Relaxed crystal structures

BiGaSe (Pnma), relaxed in r2SCAN+rVV10:
{"group": "Pnma", "cell": {"a": 16.314, "b": 4.026, "c": 5.052}, "sites": [["Bi", "4c", 0.0379, 0.25, 0.1817], ["Ga", "4c", 0.1774, 0.25, 0.8855], ["Se", "4c", 0.3148, 0.25, 0.0853]]}

InSbTe (Pnma), relaxed in r2SCAN+rVV10:
{"group": "Pnma", "cell": {"a": 17.116, "b": 4.327, "c": 5.415}, "sites": [["Sb", "4c", 0.0315, 0.25, 0.1503], ["In", "4c", 0.1688, 0.25, 0.8614], ["Te", "4c", 0.3274, 0.25, 0.0154]]}

BiGaTe (Pnma), relaxed in r2SCAN+rVV10:
{"group": "Pnma", "cell": {"a": 16.732, "b": 4.234, "c": 5.288}, "sites": [["Bi", "4c", 0.0359, 0.25, 0.1698], ["Ga", "4c", 0.172, 0.25, 0.8821], ["Te", "4c", 0.321, 0.25, 0.0628]]}

BiInSe (Pnma), relaxed in r2SCAN+rVV10:
{"group": "Pnma", "cell": {"a": 17.141, "b": 4.23, "c": 5.073}, "sites": [["Bi", "4c", 0.034, 0.25, 0.1786], ["In", "4c", 0.1736, 0.25, 0.8626], ["Se", "4c", 0.3196, 0.25, 0.0337]]}

BiInS (Pnma), relaxed in r2SCAN+rVV10:
{"group": "Pnma", "cell": {"a": 17.018, "b": 4.122, "c": 4.923}, "sites": [["Bi", "4c", 0.0358, 0.25, 0.1834], ["In", "4c", 0.1755, 0.25, 0.8555], ["S", "4c", 0.314, 0.25, 0.0427]]}
